Relaxed structures from a DFT study of gaseous IrBr4; name: iridium tetrabromide

They can include metastable forms and fragments. An ion may have rearranged or come apart. Learned potentials proposed many of the starting structures.

The neutral form of IrBr4 (4 Br and 1 Ir atoms, doublet), relaxed in ωB97X-D3(BJ):
5
pbc="F F F"
Ir -0.004 0 0
Br 0.592 -2.249 -0.156
Br 0.209 0.322 -2.301
Br 1.225 1.372 1.43
Br -2.023 0.555 1.027

The cation of IrBr4 (4 Br and 1 Ir atoms, charge +1, singlet), relaxed in ωB97X-D3(BJ):
5
pbc="F F F"
Ir 0 0.002 0.001
Br 0.62 -2.187 0.138
Br 0.143 0.694 -2.165
Br 1.384 1.268 1.296
Br -2.148 0.223 0.73

The anion of IrBr4 (4 Br and 1 Ir atoms, charge -1, triplet), relaxed in ωB97X-D3(BJ):
5
pbc="F F F"
Ir 0.001 -0.001 0.001
Br -0.273 -2.34 -0.487
Br 1.135 0.328 -2.094
Br 0.648 2.202 0.718
Br -1.511 -0.189 1.862
